Relaxed structures from a DFT study of AlH(CH3)2F adsorbed on Al-terminated RuAl(100)

They can include metastable forms and reference structures, such as a clean host or a free molecule. Learned potentials proposed many of the starting structures, and made any amorphous part.

A slab (Al49C2FH7Ru36), relaxed in rev-vdW-DF2 with the first 48 atoms held:
95
Lattice="10.7907 0 0 -4.1503 9.9606 0 0 0 27.5" pbc="T T F"
Al 0 0 6
Al 4.15 0.83 6
Al 8.3 1.66 6
Al 1.66 2.49 6
Al 5.81 3.32 6
Al -0.83 4.15 6
Al 3.32 4.98 6
Al 7.471 5.81 6
Al 0.83 6.64 6
Al 4.98 7.471 6
Al -1.66 8.3 6
Al 2.49 9.131 6
Ru 2.075 0.415 7.496
Ru 6.225 1.245 7.496
Ru -0.415 2.075 7.496
Ru 3.735 2.905 7.496
Ru 7.886 3.735 7.496
Ru 1.245 4.565 7.496
Ru 5.395 5.395 7.496
Ru -1.245 6.225 7.496
Ru 2.905 7.056 7.496
Ru 7.055 7.886 7.496
Ru 0.415 8.716 7.496
Ru 4.565 9.546 7.496
Al 0 0 8.993
Al 4.15 0.83 8.993
Al 8.3 1.66 8.993
Al 1.66 2.49 8.993
Al 5.81 3.32 8.993
Al -0.83 4.15 8.993
Al 3.32 4.98 8.993
Al 7.471 5.81 8.993
Al 0.83 6.64 8.993
Al 4.98 7.471 8.993
Al -1.66 8.3 8.993
Al 2.49 9.131 8.993
Ru 2.075 0.415 10.489
Ru 6.225 1.245 10.489
Ru -0.415 2.075 10.489
Ru 3.735 2.905 10.489
Ru 7.886 3.735 10.489
Ru 1.245 4.565 10.489
Ru 5.395 5.395 10.489
Ru -1.245 6.225 10.489
Ru 2.905 7.056 10.489
Ru 7.055 7.886 10.489
Ru 0.415 8.716 10.489
Ru 4.565 9.546 10.489
Al -0.002 0.004 11.968
Al 4.177 0.837 12.001
Al 8.274 1.653 12.001
Al 1.662 2.486 11.967
Al 5.815 3.288 12.004
Al -0.836 4.141 11.963
Al 3.32 4.974 11.962
Al 7.471 5.802 11.96
Al 0.832 6.649 11.962
Al 4.977 7.479 11.962
Al -1.653 8.309 11.964
Al 2.485 9.162 12.004
Ru 2.077 0.414 13.528
Ru -0.417 2.075 13.527
Ru 3.741 2.902 13.524
Ru 7.879 3.726 13.524
Ru 1.237 4.568 13.507
Ru 5.395 5.402 13.496
Ru -1.246 6.224 13.491
Ru 2.904 7.05 13.511
Ru 7.064 7.882 13.505
Ru 0.42 8.725 13.528
Ru 4.561 9.55 13.528
Ru 6.224 1.249 13.75
Al 1.667 2.5 14.778
Al -0.844 4.157 14.777
Al 3.32 4.975 14.772
Al 7.474 5.801 14.774
Al 0.821 6.646 14.773
Al 4.987 7.471 14.768
Al -1.647 8.291 14.778
Al 6.636 9.949 14.779
Al 4.083 0.824 14.904
Al 8.366 1.678 14.902
Al 5.786 3.433 14.917
Al 2.511 9.033 14.9
Al 6.209 1.324 16.459
H 5.848 3.112 16.59
F 2.444 9.371 16.682
H 3.745 0.099 17.196
H 8.963 1.166 17.175
C 4.385 0.986 17.356
C 8.022 1.719 17.354
H 3.751 1.865 17.531
H 8.254 2.776 17.537
H 4.871 0.742 18.325
H 7.69 1.286 18.322

A slab (Al49C2FH7Ru36), relaxed in rev-vdW-DF2 with the first 48 atoms held:
95
Lattice="10.7907 0 0 -4.1503 9.9606 0 0 0 27.5" pbc="T T F"
Al 0 0 6
Al 4.15 0.83 6
Al 8.3 1.66 6
Al 1.66 2.49 6
Al 5.81 3.32 6
Al -0.83 4.15 6
Al 3.32 4.98 6
Al 7.471 5.81 6
Al 0.83 6.64 6
Al 4.98 7.471 6
Al -1.66 8.3 6
Al 2.49 9.131 6
Ru 2.075 0.415 7.496
Ru 6.225 1.245 7.496
Ru -0.415 2.075 7.496
Ru 3.735 2.905 7.496
Ru 7.886 3.735 7.496
Ru 1.245 4.565 7.496
Ru 5.395 5.395 7.496
Ru -1.245 6.225 7.496
Ru 2.905 7.056 7.496
Ru 7.055 7.886 7.496
Ru 0.415 8.716 7.496
Ru 4.565 9.546 7.496
Al 0 0 8.993
Al 4.15 0.83 8.993
Al 8.3 1.66 8.993
Al 1.66 2.49 8.993
Al 5.81 3.32 8.993
Al -0.83 4.15 8.993
Al 3.32 4.98 8.993
Al 7.471 5.81 8.993
Al 0.83 6.64 8.993
Al 4.98 7.471 8.993
Al -1.66 8.3 8.993
Al 2.49 9.131 8.993
Ru 2.075 0.415 10.489
Ru 6.225 1.245 10.489
Ru -0.415 2.075 10.489
Ru 3.735 2.905 10.489
Ru 7.886 3.735 10.489
Ru 1.245 4.565 10.489
Ru 5.395 5.395 10.489
Ru -1.245 6.225 10.489
Ru 2.905 7.056 10.489
Ru 7.055 7.886 10.489
Ru 0.415 8.716 10.489
Ru 4.565 9.546 10.489
Al 0.006 0.003 11.969
Al 4.152 0.833 11.984
Al 8.294 1.66 11.973
Al 1.666 2.491 11.973
Al 5.809 3.318 11.986
Al -0.837 4.148 11.97
Al 3.323 4.974 11.973
Al 7.467 5.806 11.971
Al 0.83 6.647 11.969
Al 4.981 7.463 11.97
Al -1.658 8.304 11.97
Al 2.489 9.136 11.973
Ru 2.088 0.418 13.533
Ru 6.21 1.254 13.541
Ru -0.415 2.075 13.525
Ru 3.749 2.895 13.541
Ru 7.873 3.732 13.542
Ru 1.235 4.571 13.523
Ru 5.398 5.383 13.542
Ru -1.246 6.226 13.521
Ru 2.905 7.056 13.525
Ru 7.056 7.885 13.521
Ru 0.413 8.729 13.533
Ru 4.575 9.539 13.523
Al 0.014 0.003 14.791
Al 8.29 1.651 14.783
Al 1.674 2.495 14.787
Al -0.842 4.148 14.794
Al 3.316 4.967 14.783
Al 7.471 5.812 14.794
Al 0.827 6.655 14.791
Al 4.982 7.458 14.794
Al -1.657 8.305 14.793
Al 2.489 9.145 14.787
Al 4.149 0.828 14.931
Al 5.807 3.315 14.921
H 4.181 0.875 16.668
F 5.71 3.168 16.773
Al 4.885 1.924 17.826
H 7.035 0.498 17.962
H 2.744 3.36 17.978
C 6.316 0.903 18.695
C 3.396 2.849 18.706
H 5.922 0.048 19.267
H 2.76 2.153 19.276
H 6.893 1.524 19.401
H 3.75 3.615 19.415

A slab (Al49C2FH7Ru36), relaxed in rev-vdW-DF2 with the first 48 atoms held:
95
Lattice="10.7907 0 0 -4.1503 9.9606 0 0 0 27.5" pbc="T T F"
Al 0 0 6
Al 4.15 0.83 6
Al 8.3 1.66 6
Al 1.66 2.49 6
Al 5.81 3.32 6
Al -0.83 4.15 6
Al 3.32 4.98 6
Al 7.471 5.81 6
Al 0.83 6.64 6
Al 4.98 7.471 6
Al -1.66 8.3 6
Al 2.49 9.131 6
Ru 2.075 0.415 7.496
Ru 6.225 1.245 7.496
Ru -0.415 2.075 7.496
Ru 3.735 2.905 7.496
Ru 7.886 3.735 7.496
Ru 1.245 4.565 7.496
Ru 5.395 5.395 7.496
Ru -1.245 6.225 7.496
Ru 2.905 7.056 7.496
Ru 7.055 7.886 7.496
Ru 0.415 8.716 7.496
Ru 4.565 9.546 7.496
Al 0 0 8.993
Al 4.15 0.83 8.993
Al 8.3 1.66 8.993
Al 1.66 2.49 8.993
Al 5.81 3.32 8.993
Al -0.83 4.15 8.993
Al 3.32 4.98 8.993
Al 7.471 5.81 8.993
Al 0.83 6.64 8.993
Al 4.98 7.471 8.993
Al -1.66 8.3 8.993
Al 2.49 9.131 8.993
Ru 2.075 0.415 10.489
Ru 6.225 1.245 10.489
Ru -0.415 2.075 10.489
Ru 3.735 2.905 10.489
Ru 7.886 3.735 10.489
Ru 1.245 4.565 10.489
Ru 5.395 5.395 10.489
Ru -1.245 6.225 10.489
Ru 2.905 7.056 10.489
Ru 7.055 7.886 10.489
Ru 0.415 8.716 10.489
Ru 4.565 9.546 10.489
Al 0.005 0 11.968
Al 4.145 0.82 11.963
Al 8.307 1.669 11.963
Al 1.655 2.49 11.968
Al 5.818 3.323 11.959
Al -0.834 4.177 12.002
Al 3.311 4.98 11.962
Al 7.502 5.818 12.004
Al 0.799 6.633 12.004
Al 4.987 7.473 11.961
Al -1.656 8.273 12.001
Al 2.483 9.126 11.962
Ru 2.077 0.414 13.527
Ru 6.226 1.246 13.491
Ru -0.416 2.078 13.529
Ru 3.742 2.899 13.505
Ru 7.892 3.745 13.523
Ru 1.239 4.567 13.529
Ru 5.389 5.393 13.496
Ru 2.91 7.058 13.511
Ru 7.06 7.882 13.525
Ru 0.408 8.707 13.528
Ru 4.56 9.552 13.507
Ru -1.249 6.225 13.749
Al 4.164 0.822 14.778
Al 8.288 1.67 14.776
Al 1.67 2.499 14.779
Al 5.822 3.321 14.773
Al 3.322 4.974 14.768
Al 4.985 7.473 14.773
Al 2.482 9.137 14.774
Al 6.634 9.951 14.778
Al -0.823 4.083 14.908
Al 7.358 5.788 14.916
Al 0.929 6.658 14.9
Al -1.68 8.366 14.9
Al -1.321 6.21 16.453
H 7.684 5.846 16.59
F 0.591 6.587 16.683
H -0.074 3.757 17.205
H -1.127 8.943 17.207
C -0.981 4.374 17.337
C -1.712 8.018 17.361
H 8.942 3.72 17.496
H -2.768 8.278 17.519
H -0.779 4.87 18.311
H -1.323 7.659 18.337

A slab (Al49C2FH7Ru36), relaxed in rev-vdW-DF2 with the first 48 atoms held:
95
Lattice="10.7907 0 0 -4.1503 9.9606 0 0 0 27.5" pbc="T T F"
Al 0 0 6
Al 4.15 0.83 6
Al 8.3 1.66 6
Al 1.66 2.49 6
Al 5.81 3.32 6
Al -0.83 4.15 6
Al 3.32 4.98 6
Al 7.471 5.81 6
Al 0.83 6.64 6
Al 4.98 7.471 6
Al -1.66 8.3 6
Al 2.49 9.131 6
Ru 2.075 0.415 7.496
Ru 6.225 1.245 7.496
Ru -0.415 2.075 7.496
Ru 3.735 2.905 7.496
Ru 7.886 3.735 7.496
Ru 1.245 4.565 7.496
Ru 5.395 5.395 7.496
Ru -1.245 6.225 7.496
Ru 2.905 7.056 7.496
Ru 7.055 7.886 7.496
Ru 0.415 8.716 7.496
Ru 4.565 9.546 7.496
Al 0 0 8.993
Al 4.15 0.83 8.993
Al 8.3 1.66 8.993
Al 1.66 2.49 8.993
Al 5.81 3.32 8.993
Al -0.83 4.15 8.993
Al 3.32 4.98 8.993
Al 7.471 5.81 8.993
Al 0.83 6.64 8.993
Al 4.98 7.471 8.993
Al -1.66 8.3 8.993
Al 2.49 9.131 8.993
Ru 2.075 0.415 10.489
Ru 6.225 1.245 10.489
Ru -0.415 2.075 10.489
Ru 3.735 2.905 10.489
Ru 7.886 3.735 10.489
Ru 1.245 4.565 10.489
Ru 5.395 5.395 10.489
Ru -1.245 6.225 10.489
Ru 2.905 7.056 10.489
Ru 7.055 7.886 10.489
Ru 0.415 8.716 10.489
Ru 4.565 9.546 10.489
Al 10.784 0 11.973
Al 4.156 0.831 11.973
Al 8.299 1.658 11.986
Al 1.653 2.487 11.97
Al 5.813 3.314 11.973
Al -0.833 4.146 11.971
Al 3.32 4.987 11.969
Al 7.471 5.803 11.97
Al 0.832 6.644 11.97
Al 4.979 7.476 11.973
Al -1.654 8.303 11.969
Al 2.492 9.133 11.984
Ru 2.075 0.415 13.525
Ru 6.239 1.234 13.541
Ru -0.428 2.072 13.543
Ru 3.725 2.911 13.523
Ru 7.888 3.723 13.542
Ru 1.244 4.566 13.52
Ru 5.395 5.396 13.525
Ru -1.244 6.225 13.52
Ru 2.903 7.069 13.533
Ru 7.065 7.879 13.523
Ru 0.428 8.719 13.533
Ru 4.55 9.554 13.541
Al 4.164 0.835 14.786
Al 1.648 2.488 14.794
Al 5.806 3.307 14.782
Al -0.829 4.152 14.794
Al 3.318 4.995 14.791
Al 7.473 5.798 14.794
Al 0.833 6.645 14.793
Al 4.979 7.486 14.787
Al -1.646 8.304 14.791
Al 6.63 9.951 14.783
Al 8.297 1.655 14.92
Al 2.489 9.129 14.931
H 2.521 9.175 16.668
F 8.198 1.51 16.773
Al 7.349 0.281 17.825
H 5.205 1.72 17.914
H 5.344 8.818 18.021
C 5.842 1.217 18.662
C 4.612 9.232 18.736
H 5.194 0.528 19.227
H 4.207 8.383 19.311
H 6.183 1.993 19.368
H 5.176 9.862 19.444
